Relaxed structures: Zr3Cu on amorphous ZrO2

The learned potential PET-MAD made the oxide and the electrode by melting and quenching. DFT then relaxed the atoms toward forces of 0.1 eV/Å.

A periodic stack of oxide and electrode (Cu15O84Zr87), relaxed in r2SCAN:
186
Lattice="10.5 0 0 0 10.5 0 0 0 25.6407" pbc="T T T"
Zr 6.659 8.106 0.131
Zr 7.95 1.498 0.361
Zr 4.101 10.19 0.4
Zr 3.74 3.086 0.555
O 0.225 4.954 0.701
O 7.127 10.143 0.846
O 7.428 3.468 1.02
O 1.85 2.329 1.078
O 5.996 6.325 1.142
Zr 9.837 6.576 1.202
O 9.761 2.392 1.346
O 4.917 8.571 1.292
O 2.291 10.072 1.379
O 2.341 7.305 1.623
O 4.738 1.305 1.695
O 8.15 7.936 1.675
O 4.205 4.538 1.863
O 10.418 10.206 1.96
Zr 4.218 6.815 2.261
Zr 8.43 9.688 2.504
O 7.809 1.303 2.582
Zr 0.877 1.614 2.667
O 8.759 5.348 2.678
Zr 8.324 3.346 2.931
Zr 1.638 8.651 2.873
O 10.412 7.328 3.153
Zr 5.786 1.017 3.46
O 2.657 2.612 3.624
O 3.608 8.373 3.592
O 2.75 5.664 3.741
O 6.67 9.686 3.672
O 6.253 3.099 3.785
O 10.161 2.763 3.9
Zr 4.089 4.133 3.891
O 5.325 6.059 4.019
O 1.436 0.232 4.13
Zr 9.122 6.275 4.444
O 9.259 9.605 4.462
O 4.218 0.47 4.699
O 8.338 4.247 5.015
O 1.547 8.227 5.097
O 7.74 7.366 5.388
O 6.846 1.115 5.479
Zr 2.668 1.731 5.511
Zr 2.012 6.085 5.51
Zr 3.636 9.13 5.489
O 4.483 3.015 5.639
Zr 7.507 9.7 5.62
Zr 5.763 6.719 5.837
Zr 0.373 9.87 5.838
O 1.84 3.804 5.891
O 10.455 5.651 5.901
Zr 6.752 3.071 6.043
Zr 10.198 3.391 5.975
O 5.604 8.869 6.176
O 0.423 1.453 6.335
O 3.723 7.063 6.36
O 2.371 10.365 6.486
O 5.987 4.977 6.822
O 9.074 10.02 6.99
O 8.57 2.636 7.064
Zr 3.664 4.23 7.178
Zr 0.321 5.757 8.319
Zr 8.576 8.457 8.316
Zr 5.582 9.441 8.337
Zr 10.095 0.913 8.437
Cu 2.446 2.356 8.502
Zr 3.343 7.215 8.521
Zr 2.762 10.284 8.54
Zr 8.707 3.491 8.963
Zr 6.131 4.924 9.007
Zr 5.022 2.122 9.216
Cu 0.721 3.259 9.679
Zr 0.457 8.623 9.745
Cu 8.517 6.152 9.809
Zr 3.09 4.626 10.255
Zr 6.159 7.526 10.375
Zr 8.056 10.178 10.723
Cu 1.699 6.692 10.921
Cu 5.284 0.339 11.148
Zr 2.488 1.527 11.213
Zr 3.528 8.843 11.182
Zr 7.404 2.553 11.455
Zr 10.172 4.915 11.509
Zr 10.063 1.783 11.713
Zr 4.83 3.223 12.175
Zr 9.094 7.67 12.282
Zr 7.24 5.431 12.367
Zr 0.894 9.86 12.398
Zr 4.362 6.249 12.655
Zr 6.214 8.873 13.012
Zr 1.912 3.872 13.229
Cu 6.013 1.192 13.413
Zr 1.512 7.139 13.499
Zr 3.662 0.003 13.698
Zr 8.467 0.407 13.975
Cu 9.709 2.992 14.04
Zr 7.154 3.336 14.662
Zr 9.757 5.6 14.685
Cu 5.213 5.085 14.93
Zr 1.029 1.216 14.988
Zr 7.25 7.1 15.146
Zr 9.886 8.619 15.104
Zr 3.801 2.752 15.222
Cu 2.709 5.456 15.227
Cu 1.853 9.226 15.231
Zr 4.314 7.806 15.292
Zr 5.721 0.298 15.968
Zr 1.04 3.648 16.623
Cu 7.986 9.632 16.759
Zr 8.635 1.871 16.956
Cu 5.968 3.117 17.005
Zr 1.463 7.035 17.048
Cu 9.085 4.531 17.112
Cu 6.899 5.43 17.133
Cu 8.998 7.081 17.256
Zr 3.219 9.634 17.404
Zr 4.218 5.279 17.454
Zr 0.161 10.087 17.614
Zr 6.046 8.071 17.891
Zr 3.275 2.076 18.151
O 2.452 5.954 18.725
O 1.528 3.246 18.796
O 4.643 3.616 18.898
O 4.514 9.023 19.112
O 8.352 1.978 19.181
O 9.905 6.655 19.21
Zr 0.594 5.085 19.455
O 7.335 8.45 19.496
Zr 10.431 2.025 19.646
O 9.875 10.28 19.571
Zr 7.721 10.462 19.583
O 5.981 1.035 19.904
Zr 6.742 3.198 19.907
Zr 3.424 7.421 19.903
O 3.215 1.926 20.323
Zr 4.175 0.137 20.476
O 4.562 5.881 20.537
Zr 8.346 6.912 20.53
O 9.975 3.778 20.636
Zr 3.528 3.928 20.694
O 7.453 4.999 20.687
O 1.935 7.986 21.13
Zr 0.542 9.599 21.15
O 1.889 5.048 21.166
O 5.383 3.644 21.544
O 9.588 8.239 21.494
O 10.434 1.167 21.609
O 4.491 8.737 21.679
O 6.757 7.47 21.84
O 7.777 10.293 21.755
O 7.694 2.451 21.871
O 2.424 10.306 21.923
O 4.898 0.829 22.399
Zr 5.775 5.855 22.39
O 9.086 6.066 22.402
Zr 8.944 4.053 22.482
O 3.086 3.248 22.642
Zr 6.279 9.33 22.778
O 3.754 6.372 23.027
Zr 2.89 8.266 23.005
Zr 9.043 0.785 23.143
Zr 2.731 1.333 23.219
Zr 5.9 2.472 23.222
Zr 2.05 5.136 23.287
O 0.019 9.606 23.298
O 7.063 4.452 23.393
O 0.265 4.258 23.482
O 1.255 7.035 23.511
Zr 9.613 7.643 23.609
O 7.854 8.695 24.023
O 7.041 1.076 24.129
O 9.068 2.664 24.235
O 1.102 1.409 24.342
O 6.001 6.632 24.278
O 5.232 9.26 24.489
O 2.601 9.617 24.524
O 3.982 1.438 24.812
O 5.293 3.625 24.891
O 2.436 4.108 25.017
O 9.367 0.326 25.183
O 8.491 6.284 25.258
Zr 0.408 3.24 25.37
Zr 6.783 5.04 25.45
Zr 0.711 10.015 25.47
O 10.461 8.134 25.582

A periodic stack of oxide and electrode (Cu15O84Zr87), relaxed in r2SCAN:
186
Lattice="10.5 0 0 0 10.5 0 0 0 25.4414" pbc="T T T"
O 8.945 4.212 0.037
Zr 6.532 6.021 0.014
Zr 8.345 9.112 0.03
Zr 1.796 5.343 0.09
Zr 3.79 8.172 0.132
O 4.652 9.947 0.152
Zr 7.817 2.37 0.301
O 0.735 0.417 0.385
Zr 2.026 2.032 0.656
O 8.537 0.522 0.926
O 5.981 1.469 0.862
O 4.738 6.325 0.911
O 2.081 7.229 0.906
O 6.51 4.12 1.007
O 6.794 8.787 1.342
O 8.094 6.442 1.463
Zr 4.798 3.252 1.725
O 2.532 3.979 1.668
O 0.401 5.556 1.808
O 9.527 8.781 1.789
O 3.489 1.207 1.861
Zr 9.076 4.773 1.985
Zr 10.028 0.391 2.241
O 4.162 8.554 2.265
Zr 5.338 10.372 2.288
O 8.581 2.759 2.357
O 0.913 1.91 2.458
Zr 0.857 7.658 2.576
O 1.201 9.653 2.845
Zr 7.82 8.023 3.009
Zr 4.391 6.67 3.078
O 5.547 2.058 3.217
O 4.515 4.512 3.374
O 6.425 6.616 3.404
O 2.284 6.486 3.545
O 6.914 9.897 3.55
Zr 2.38 0.753 3.582
Zr 1.646 4.366 3.644
O 10.123 4.204 3.867
O 9.878 7.346 3.985
O 4.139 10.495 4.148
O 9.385 0.741 4.253
O 2.48 2.63 4.501
Zr 8.761 2.736 4.535
O 7.258 4.28 4.712
Zr 5.534 3.138 4.876
O 4.617 7.046 5.063
O 7.681 8.024 5.152
O 1.729 10.479 5.352
Zr 6.571 6.157 5.544
O 7.149 1.757 5.568
O 2.037 4.883 5.585
Zr 7.57 10.134 5.574
O 9.932 2.634 6.246
O 4.739 4.682 6.194
Zr 9.658 7.555 6.151
Zr 3.696 0.041 6.258
O 4.595 1.974 6.316
Zr 3.095 6.566 6.369
Zr 0.291 0.744 6.518
O 9.444 9.607 6.532
O 5.716 9.946 6.455
O 8.425 6.042 6.612
Zr 2.885 3.312 6.65
O 1.075 7.158 6.866
O 3.366 8.613 6.895
Zr 6.373 1.372 7.769
Zr 5.38 8.468 8.006
Cu 2.171 1.263 8.273
Zr 9.812 3.256 8.258
Zr 4.998 4.947 8.288
Zr 1.909 8.961 8.513
Zr 7.789 6.375 8.575
Zr 8.614 9.766 8.672
Zr 0.825 5.997 8.767
Cu 7.167 3.703 9.089
Cu 4.107 0.074 9.217
Cu 3.358 6.577 9.281
Cu 0.003 1.024 9.433
Zr 2.159 3.564 9.747
Cu 9.739 7.7 9.757
Cu 6.415 10.402 10.236
Zr 4.768 2.321 10.406
Cu 9.032 4.911 10.404
Cu 1.6 7.917 10.74
Zr 8.224 2.021 10.759
Zr 4.436 8.471 10.86
Zr 2.068 0.546 11.135
Zr 5.808 5.353 11.099
Zr 7.581 7.836 11.57
Zr 10.022 9.622 11.723
Zr 2.931 5.669 11.799
Zr 0.267 3.312 12.19
Zr 10.481 6.399 12.204
Cu 6.234 2.52 12.575
Zr 4.393 0.045 13.004
Zr 3.046 2.766 12.997
Zr 7.994 4.766 13.042
Zr 7.393 10.401 12.986
Zr 2.003 8.555 13.289
Zr 5.164 7.308 13.536
Zr 0.725 0.676 14.134
Zr 5.155 4.434 14.187
Zr 8.825 2.325 14.361
Zr 9.385 8.251 14.438
Zr 2.337 5.785 14.473
Cu 1.186 3.211 14.87
Zr 6.03 1.598 15.069
Cu 7.164 6.441 15.166
Zr 9.966 5.316 15.343
Cu 3.281 8.686 15.525
Zr 6.058 9.257 15.672
Zr 3.148 1.299 15.972
Cu 4.664 3.491 16.625
Zr 7.466 3.976 16.581
Zr 8.441 0.302 16.677
Zr 4.815 6.642 16.672
Zr 2.355 4.547 17.055
Zr 1.237 7.248 17.117
Zr 0.084 2.53 17.196
Zr 8.293 7.661 17.274
Zr 0.453 9.9 17.298
Zr 3.591 9.755 17.926
Cu 9.627 5.098 17.969
Zr 5.91 1.349 18.237
O 6.796 3.282 18.486
O 7.887 0.843 18.776
O 5.096 6.384 18.776
Zr 2.679 2.163 18.898
O 2.775 4.347 19.194
Zr 5.061 4.416 19.239
O 1.308 6.808 19.181
O 7.611 7.902 19.274
O 0.53 2.386 19.378
O 0.228 9.815 19.455
O 5.271 10.243 19.547
O 4.651 2.385 19.678
Zr 5.457 8.152 19.656
O 2.706 0.077 19.844
Zr 8.358 2.915 19.924
Zr 8.726 9.675 19.867
O 9.51 4.793 20.023
Zr 1.048 4.989 20.162
Zr 1.981 8.458 20.188
O 6.885 4.589 20.532
Zr 8.161 6.337 20.728
Zr 0.844 0.87 20.895
O 9.251 1.056 20.96
Zr 4.461 0.94 21.14
O 9.523 7.869 21.067
O 3.854 8.02 21.068
O 6.56 1.848 21.234
O 2.588 2.059 21.188
O 4.457 4.892 21.414
O 6.391 7.246 21.506
O 7.475 9.755 21.582
O 1.693 6.63 21.702
O 1.105 9.455 21.925
O 8.397 3.285 22.117
O 0.904 4.021 22.082
Zr 6.122 3.733 22.34
Zr 3.737 6.434 22.431
O 9.114 5.836 22.518
Zr 7.962 1.144 22.635
O 4.444 2.475 22.708
O 0.778 1.419 22.835
Zr 0.021 7.352 22.816
O 4.96 10.32 22.772
Zr 6.345 8.706 22.966
Zr 2.421 2.97 23.07
Zr 9.802 4.03 23.513
O 6.366 5.049 23.755
O 2.97 5.128 23.846
O 6.616 2.297 23.921
O 4.838 7.448 23.896
Zr 1.189 10.182 23.942
O 2.392 8.591 24.145
O 9.995 8.885 24.114
O 7.3 10.245 24.11
O 9.111 2.028 24.177
O 2.758 1.081 24.265
O 0.327 5.907 24.303
O 7.456 7.615 24.357
Zr 4.905 1.177 24.502
O 1.121 3.394 24.764
O 3.934 2.887 25.3

A periodic stack of oxide and electrode (Cu15O84Zr87), relaxed in r2SCAN:
186
Lattice="10.5 0 0 0 10.5 0 0 0 25.679" pbc="T T T"
Zr 7.255 5.569 0.294
Zr 9.123 8.804 0.303
O 2.737 0.208 0.502
Zr 10.136 3.868 0.518
Zr 3.829 7.207 0.454
O 8.703 2.199 0.641
O 5.023 8.911 0.582
O 1.35 2.502 0.753
Zr 6.588 2.211 1.04
O 7.718 7.463 1.029
O 2.068 8.024 1.006
O 0.168 10.224 1.103
O 5.444 6.202 1.19
O 1.105 4.968 1.261
O 5.435 0.724 1.714
O 6.495 4.123 1.749
O 8.062 9.995 1.725
O 10.117 7.624 1.77
O 3.517 3.684 1.919
O 8.729 5.118 1.887
Zr 2.124 9.672 2.234
Zr 9.532 1.033 2.325
Zr 6.141 9.406 2.304
Zr 1.228 6.51 2.53
O 3.374 6.644 2.6
O 10.131 3.04 2.659
Zr 4.748 5.058 2.781
Zr 1.823 2.945 2.877
O 7.607 1.947 2.999
Zr 8.557 7.018 2.979
O 1.251 0.892 3.174
O 3.917 9.459 3.314
Zr 7.94 3.931 3.476
O 6.545 7.758 3.451
O 1.59 8.28 3.694
O 1.981 4.666 3.834
O 5.84 3.832 4.09
O 10.353 6.152 4.104
O 9.382 0.49 4.227
O 6.248 10.291 4.216
O 3.413 2.129 4.537
O 7.731 5.743 4.49
O 8.902 8.311 4.482
Zr 3.404 7.639 4.713
O 4.36 5.779 4.774
Zr 7.625 1.186 5.148
Zr 4.352 0.305 5.151
Zr 0.659 0.698 5.301
O 0.558 2.73 5.361
O 8.299 3.228 5.385
Zr 6.996 8.277 5.439
Zr 4.516 3.607 5.615
O 2.474 10.039 5.569
Zr 1.063 4.669 5.682
Zr 10.224 7.457 5.842
O 4.919 8.685 5.802
O 1.81 6.743 5.874
O 5.697 1.773 5.985
O 0.043 9.449 6.315
O 7.595 9.99 6.314
Zr 7.664 5.21 6.597
O 2.883 4.312 6.692
O 9.801 5.167 6.684
O 8.377 7.327 6.83
O 5.883 4.22 7.124
Zr 9.558 2.757 7.156
Zr 1.897 9.573 7.568
Zr 9.05 10.131 7.713
Zr 2.559 6.365 7.887
Zr 4.912 8.449 7.965
Zr 6.274 2.253 8.11
Zr 2.286 3.345 8.548
Cu 0.787 1.203 8.609
Zr 10.267 5.209 8.868
Zr 5.47 5.418 8.887
Cu 0.345 7.812 8.981
Zr 7.87 7.422 9.111
Zr 3.832 0.416 9.463
Cu 8.755 1.664 9.508
Cu 2.68 8.249 9.752
Zr 6.889 10.268 10.095
Zr 7.722 4.144 10.488
Zr 4.63 3.097 10.643
Zr 0.07 10.202 10.619
Zr 2.45 5.459 10.841
Zr 0.104 3.083 10.898
Zr 5.181 7.751 11.016
Zr 10.422 7.387 11.581
Zr 2.244 1.454 11.757
Cu 5.138 5.353 12.195
Zr 2.684 8.933 12.216
Zr 5.26 0.619 12.404
Zr 8.446 1.639 12.38
Zr 7.723 6.501 12.403
Cu 6.258 3.251 12.797
Zr 7.747 9.464 12.916
Zr 0.299 4.995 13.192
Zr 3.23 3.439 13.508
Cu 8.465 3.918 13.69
Zr 0.312 9.601 13.822
Zr 3.063 6.297 13.864
Zr 5.376 7.996 14.196
Zr 3.24 0.546 14.618
Zr 0.369 2.071 14.553
Cu 0.516 7.045 14.738
Zr 6.306 5.059 14.779
Cu 8.816 0.389 15.148
Zr 6.319 1.803 15.119
Cu 2.545 8.488 15.219
Zr 8.556 7.886 15.254
Cu 6.489 9.802 15.587
Cu 8.581 2.788 15.927
Cu 4.301 3.57 15.909
Zr 1.573 4.487 16.009
Zr 8.805 5.257 16.794
Zr 4.163 6.113 16.849
Zr 0.834 10.252 16.968
Zr 4.214 9.407 17.115
Cu 6.415 3.621 17.2
Zr 2.73 2.02 17.252
Zr 1.381 7.132 17.274
Zr 6.829 7.556 17.686
Zr 8.066 10.394 17.689
Cu 9.507 8.131 17.82
Zr 10.337 2.752 17.96
O 9.929 0.714 18.454
O 7.929 5.605 18.826
O 4.107 5.614 19.028
Zr 2.336 4.446 19.218
O 4.236 9.541 19.163
O 3.061 2.505 19.326
O 5.973 3.416 19.289
O 1.793 6.618 19.471
O 0.358 4.033 19.559
O 5.92 7.461 19.589
Zr 3.655 7.603 19.715
O 7.605 0.403 19.766
Zr 6.017 5.375 19.839
Zr 3.062 0.602 20.002
O 8.775 2.686 20.124
Zr 0.407 7.939 20.221
Zr 6.1 9.495 20.221
Zr 9.169 4.808 20.399
Zr 9.757 0.86 20.516
O 5.129 0.856 20.647
Zr 6.755 2.158 20.575
O 2.167 9.064 20.753
O 1.097 1.48 21.117
O 9.94 9.435 21.176
O 7.298 4.733 21.342
O 9.785 6.599 21.328
O 2.34 4.369 21.533
O 4.582 8.48 21.551
O 4.911 5.692 21.785
O 7.201 8.757 21.856
O 8.677 0.847 22.32
O 9.949 4.241 22.28
Zr 1.15 3.069 22.532
O 6.757 2.525 22.584
O 1.693 7.064 22.66
Zr 2.819 8.884 22.749
Zr 8.876 9.325 22.95
Zr 6.138 4.424 23.097
Zr 3.204 5.594 23.053
Zr 10.424 6.016 23.337
Zr 5.87 8.18 23.344
O 4.286 3.938 23.622
O 1.477 9.989 23.647
O 4.556 9.875 23.661
O 2.297 2.102 23.982
O 1.412 4.673 23.966
O 3.921 7.466 23.953
Zr 8.194 1.874 24.073
O 6.475 6.245 24.126
O 9.826 7.881 24.112
O 10.241 2.487 24.284
O 7.414 8.881 24.399
O 9.398 0.014 24.625
O 7.145 3.72 24.855
Zr 0.937 0.803 25.022
O 6.707 0.961 25.041
O 9.315 5.324 24.986
O 3.318 5.482 25.296
Zr 4.622 0.338 25.408
Zr 3.054 3.487 25.434
O 4.681 2.381 25.668
